Relaxed structures: Fddd SrN6(001) on C2/m Ga2O3(100)

1 cell of SrN6(001) on 2 of Ga2O3(100), with [100] along [010]; the film is strained by +0.4% and −0.4% in the plane and +0.5% along its normal. The learned potential PET-MAD placed the film on the substrate, for up to three pairs of terminations. DFT then relaxed up to 6 Å on each side of the interface, with the rest of the substrate held and the rest of the film rigid, and the same atoms of each slab alone.

The interface (32 Ga, 42 N, 48 O and 7 Sr atoms), relaxed in r2SCAN+rVV10:
129
Lattice="-6.0793 0 0 -3.0397 -5.807 0 0 0 57.6" pbc="T T F"
O -7.601 -4.588 6.819
O -4.562 -4.588 6.819
O -4.56 -1.285 6.837
O -1.52 -1.285 6.837
Ga -6.081 -0.03 7.096
Ga -3.042 -0.03 7.096
Ga -7.6 -2.941 7.697
Ga -4.56 -2.941 7.697
O -6.08 -2.953 8.758
O -3.04 -2.953 8.758
O -6.079 -0.007 8.986
O -3.04 -0.007 8.986
Ga -4.559 -0.038 10.001
Ga -1.52 -0.038 10.001
Ga -6.081 -2.849 10.707
Ga -3.042 -2.849 10.707
O -4.561 -1.654 10.842
O -1.522 -1.654 10.842
O -7.6 -4.234 10.912
O -4.561 -4.234 10.912
O -6.079 -3.058 12.73
O -3.04 -3.058 12.73
O -6.079 -5.666 12.819
O -3.04 -5.666 12.819
Ga -7.599 -4.454 12.899
Ga -4.559 -4.454 12.899
Ga -6.079 -1.466 13.706
Ga -3.04 -1.466 13.706
O -4.559 -1.508 14.745
O -1.52 -1.508 14.745
O -7.599 -4.322 14.829
O -4.559 -4.322 14.829
Ga -6.079 -4.365 15.868
Ga -3.04 -4.365 15.868
Ga -4.559 -1.377 16.675
Ga -1.52 -1.377 16.675
O -6.079 -2.772 16.843
O -3.04 -2.772 16.843
O -6.079 -0.164 16.755
O -3.04 -0.164 16.755
O -4.559 -1.601 18.672
O -1.52 -1.601 18.672
O -7.599 -4.208 18.76
O -4.559 -4.208 18.76
Ga -6.079 -2.996 18.84
Ga -3.04 -2.996 18.84
Ga -4.559 -0.008 19.648
Ga -1.52 -0.008 19.648
O -6.079 -0.051 20.686
O -3.04 -0.051 20.686
O -6.079 -2.864 20.77
O -3.04 -2.864 20.77
Ga -7.599 -2.907 21.809
Ga -4.559 -2.907 21.809
Ga -6.079 -5.726 22.617
Ga -3.04 -5.726 22.617
O -7.599 -4.514 22.697
O -4.559 -4.514 22.697
O -4.559 -1.315 22.785
O -1.52 -1.315 22.785
O -6.079 -0.145 24.601
O -3.039 -0.139 24.61
O -6.079 -2.745 24.698
O -3.039 -2.731 24.682
Ga -4.562 -1.535 24.781
Ga -1.516 -1.534 24.784
Ga -3.038 -4.344 25.531
Ga -6.078 -4.353 25.576
O -7.617 -4.385 26.576
O -4.539 -4.394 26.576
O -4.563 -1.41 26.713
O -1.512 -1.412 26.721
Ga -3.041 -1.455 27.752
Ga -6.074 -1.407 27.762
Ga -7.588 -4.32 28.489
Ga -4.565 -4.34 28.489
O -6.088 -5.626 28.611
O -6.065 -3.054 28.587
O -3.043 -3.091 28.65
O -3.03 -5.666 28.843
N -4.931 -4.426 30.834
N -7.255 -4.197 30.838
N -6.091 -4.321 30.893
Sr -5.984 -0.056 31.686
N -5.275 -2.308 32.994
N -4.35 -3.018 33.125
N -1.941 -0.92 33.135
N -3.443 -3.743 33.264
N -2.878 -0.233 33.319
N -6.854 -5.365 33.489
Sr -7.368 -3.012 34.633
N -8.31 -4.896 36.117
N -5.066 -3.934 36.058
N -4.385 -2.974 36.088
N -3.721 -2.01 36.059
N -0.536 -1.009 36.096
N -5.952 -0.039 36.081
Sr -2.897 -0.06 37.54
N -3.562 -4.911 38.979
N -6.774 -3.92 39.029
N -7.442 -2.954 38.999
N -2.034 -1.999 39.02
N -5.26 -1.018 38.975
N -5.929 -0.056 38.995
Sr -4.402 -2.963 40.457
N -8.106 -3.934 41.892
N -7.425 -2.974 41.922
N -6.761 -2.01 41.893
N -3.575 -1.009 41.931
N -2.912 -0.039 41.916
N -5.27 -4.896 41.951
Sr -5.936 -0.06 43.374
N -6.602 -4.911 44.814
N -4.403 -2.954 44.833
N -2.22 -1.018 44.809
N -2.889 -0.056 44.829
N -3.734 -3.92 44.864
N -5.073 -1.999 44.855
Sr -7.463 -2.965 46.282
N -8.06 -5.152 47.641
N -0.794 -0.771 47.634
N -5.946 -0.058 47.627
N -5.387 -3.624 47.888
N -4.423 -2.963 47.894
N -3.46 -2.3 47.874
Sr -2.906 -0.064 49.13
N -4.791 -0.256 50.736
N -5.947 -0.091 50.744
N -4.065 -5.738 50.758

The strained slab of Fddd SrN6(001) alone (42 N and 7 Sr atoms), relaxed in r2SCAN+rVV10:
49
Lattice="-6.0793 0 0 -3.0397 -5.807 0 0 0 33.6" pbc="T T F"
N -4.749 -5.67 6.531
N -2.859 -0.076 6.549
N -4.009 -0.291 6.552
Sr -5.904 -0.055 8.111
N -3.426 -3.629 9.395
N -4.386 -2.959 9.381
N -5.345 -2.289 9.391
N -6.825 -5.134 9.646
N -1.955 -0.787 9.621
N -2.87 -0.057 9.637
Sr -7.424 -2.952 10.974
N -5.055 -3.919 12.399
N -4.374 -2.959 12.429
N -3.71 -1.994 12.4
N -0.525 -0.994 12.438
N -5.94 -0.024 12.422
N -8.299 -4.881 12.458
Sr -2.886 -0.045 13.881
N -3.551 -4.896 15.32
N -7.431 -2.939 15.34
N -5.248 -1.002 15.316
N -5.918 -0.041 15.336
N -6.763 -3.905 15.37
N -2.022 -1.984 15.361
Sr -4.391 -2.947 16.798
N -8.095 -3.919 18.233
N -6.75 -1.994 18.234
N -5.259 -4.881 18.292
N -7.414 -2.959 18.263
N -3.564 -0.994 18.272
N -2.901 -0.024 18.257
Sr -5.925 -0.045 19.715
N -2.209 -1.002 21.15
N -6.591 -4.896 21.155
N -3.723 -3.905 21.205
N -4.391 -2.939 21.174
N -5.062 -1.984 21.196
N -2.878 -0.041 21.17
Sr -7.451 -2.95 22.623
N -8.049 -5.137 23.982
N -0.783 -0.756 23.975
N -5.935 -0.043 23.968
N -5.376 -3.609 24.229
N -4.412 -2.947 24.235
N -3.449 -2.284 24.215
Sr -2.895 -0.048 25.471
N -4.054 -5.722 27.099
N -4.78 -0.241 27.077
N -5.936 -0.076 27.085

The interface (32 Ga, 42 N, 48 O and 7 Sr atoms), relaxed in r2SCAN+rVV10:
129
Lattice="-6.0793 0 0 -3.0397 -5.807 0 0 0 57.6" pbc="T T F"
O -7.601 -4.588 6.878
O -4.562 -4.588 6.878
O -4.56 -1.285 6.897
O -1.52 -1.285 6.897
Ga -6.081 -0.03 7.155
Ga -3.042 -0.03 7.155
Ga -7.6 -2.941 7.756
Ga -4.56 -2.941 7.756
O -6.08 -2.953 8.818
O -3.04 -2.953 8.818
O -6.079 -0.007 9.046
O -3.04 -0.007 9.046
Ga -4.559 -0.038 10.06
Ga -1.52 -0.038 10.06
Ga -6.081 -2.849 10.766
Ga -3.042 -2.849 10.766
O -4.561 -1.654 10.901
O -1.522 -1.654 10.901
O -7.6 -4.234 10.971
O -4.561 -4.234 10.971
O -6.079 -3.058 12.79
O -3.04 -3.058 12.79
O -6.079 -5.666 12.878
O -3.04 -5.666 12.878
Ga -7.599 -4.454 12.958
Ga -4.559 -4.454 12.958
Ga -6.079 -1.466 13.766
Ga -3.04 -1.466 13.766
O -4.559 -1.508 14.805
O -1.52 -1.508 14.805
O -7.599 -4.322 14.888
O -4.559 -4.322 14.888
Ga -6.079 -4.365 15.927
Ga -3.04 -4.365 15.927
Ga -4.559 -1.377 16.735
Ga -1.52 -1.377 16.735
O -6.079 -0.164 16.815
O -3.04 -0.164 16.815
O -6.079 -2.772 16.903
O -3.04 -2.772 16.903
O -4.559 -1.601 18.731
O -1.52 -1.601 18.731
O -7.599 -4.208 18.819
O -4.559 -4.208 18.819
Ga -6.079 -2.996 18.899
Ga -3.04 -2.996 18.899
Ga -4.559 -0.008 19.707
Ga -1.52 -0.008 19.707
O -6.079 -0.051 20.746
O -3.04 -0.051 20.746
O -6.079 -2.864 20.83
O -3.04 -2.864 20.83
Ga -7.599 -2.907 21.868
Ga -4.559 -2.907 21.868
Ga -6.079 -5.726 22.676
Ga -3.04 -5.726 22.676
O -7.599 -4.514 22.756
O -4.559 -4.514 22.756
O -4.559 -1.315 22.844
O -1.52 -1.315 22.844
O -6.087 -0.141 24.664
O -3.034 -0.14 24.661
O -6.074 -2.726 24.753
O -3.048 -2.733 24.753
Ga -1.524 -1.534 24.847
Ga -4.559 -1.52 24.852
Ga -6.056 -4.341 25.597
Ga -3.067 -4.348 25.606
O -7.596 -4.407 26.574
O -4.566 -4.384 26.666
O -4.555 -1.41 26.794
O -1.53 -1.386 26.781
Ga -6.086 -1.432 27.829
Ga -3.039 -1.421 27.841
Ga -7.612 -4.346 28.441
Ga -4.544 -4.344 28.613
O -6.132 -3.1 28.638
O -3.018 -5.616 28.741
O -2.987 -3.063 28.688
O -6.109 -5.659 28.885
N -4.575 -4.082 30.724
N -4.658 -2.912 30.9
N -4.747 -1.768 31.007
Sr -2.875 -0.166 31.779
N -2.335 -2.433 33.027
N -6.462 -3.725 33.114
N -7.435 -3.077 33.066
N -3.871 -5.399 33.419
N -5.883 -0.152 33.509
N -4.854 -0.701 33.602
Sr -4.365 -3.087 34.702
N -8.038 -4.076 36.125
N -6.693 -2.151 36.127
N -2.844 -0.181 36.149
N -5.202 -5.037 36.185
N -7.357 -3.115 36.156
N -3.507 -1.151 36.164
Sr -5.869 -0.202 37.608
N -6.534 -5.053 39.047
N -2.152 -1.159 39.042
N -3.667 -4.062 39.097
N -4.335 -3.096 39.067
N -5.005 -2.14 39.088
N -2.821 -0.198 39.063
Sr -7.374 -3.104 40.525
N -8.242 -5.037 42.019
N -4.998 -4.076 41.96
N -4.317 -3.115 41.99
N -3.653 -2.151 41.961
N -6.547 -1.151 41.999
N -5.884 -0.181 41.983
Sr -2.829 -0.202 43.442
N -3.494 -5.053 44.882
N -6.706 -4.062 44.931
N -7.374 -3.096 44.901
N -1.966 -2.14 44.923
N -5.192 -1.159 44.877
N -5.861 -0.198 44.897
Sr -4.353 -3.105 46.361
N -2.838 -0.199 47.738
N -4.945 -5.3 47.756
N -3.771 -0.906 47.754
N -2.233 -3.823 47.874
N -7.392 -3.102 47.882
N -6.471 -2.381 47.865
Sr -5.879 -0.198 49.244
N -3.869 -4.164 50.665
N -4.364 -3.102 50.665
N -4.861 -2.041 50.681

The strained slab of Fddd SrN6(001) alone (42 N and 7 Sr atoms), relaxed in r2SCAN+rVV10:
49
Lattice="-6.0793 0 0 -3.0397 -5.807 0 0 0 33.6" pbc="T T F"
N -4.807 -4.176 6.722
N -4.322 -3.11 6.715
N -3.837 -2.045 6.692
Sr -2.811 -0.212 8.074
N -6.468 -3.862 9.487
N -7.376 -3.123 9.467
N -2.205 -2.383 9.472
N -3.751 -5.32 9.619
N -4.926 -0.931 9.582
N -5.858 -0.221 9.61
Sr -4.334 -3.114 10.963
N -8.047 -4.081 12.405
N -7.366 -3.12 12.435
N -6.702 -2.156 12.406
N -3.517 -1.155 12.444
N -2.853 -0.186 12.428
N -5.211 -5.042 12.464
Sr -5.878 -0.206 13.887
N -6.543 -5.058 15.326
N -4.344 -3.101 15.346
N -2.161 -1.164 15.322
N -2.831 -0.203 15.342
N -3.676 -4.067 15.376
N -5.015 -2.146 15.367
Sr -7.383 -3.109 16.804
N -5.007 -4.081 18.239
N -3.662 -2.156 18.24
N -8.251 -5.042 18.298
N -4.327 -3.12 18.269
N -6.556 -1.155 18.278
N -5.893 -0.186 18.263
Sr -2.838 -0.206 19.721
N -3.503 -5.058 21.161
N -6.715 -4.067 21.211
N -7.383 -3.101 21.18
N -1.975 -2.146 21.202
N -5.201 -1.164 21.156
N -5.87 -0.203 21.176
Sr -4.362 -3.11 22.64
N -4.954 -5.305 24.035
N -3.78 -0.911 24.033
N -2.847 -0.204 24.017
N -6.481 -2.385 24.144
N -2.242 -3.828 24.153
N -7.401 -3.107 24.161
Sr -5.888 -0.203 25.524
N -3.879 -4.169 26.944
N -4.373 -3.107 26.944
N -4.87 -2.046 26.96
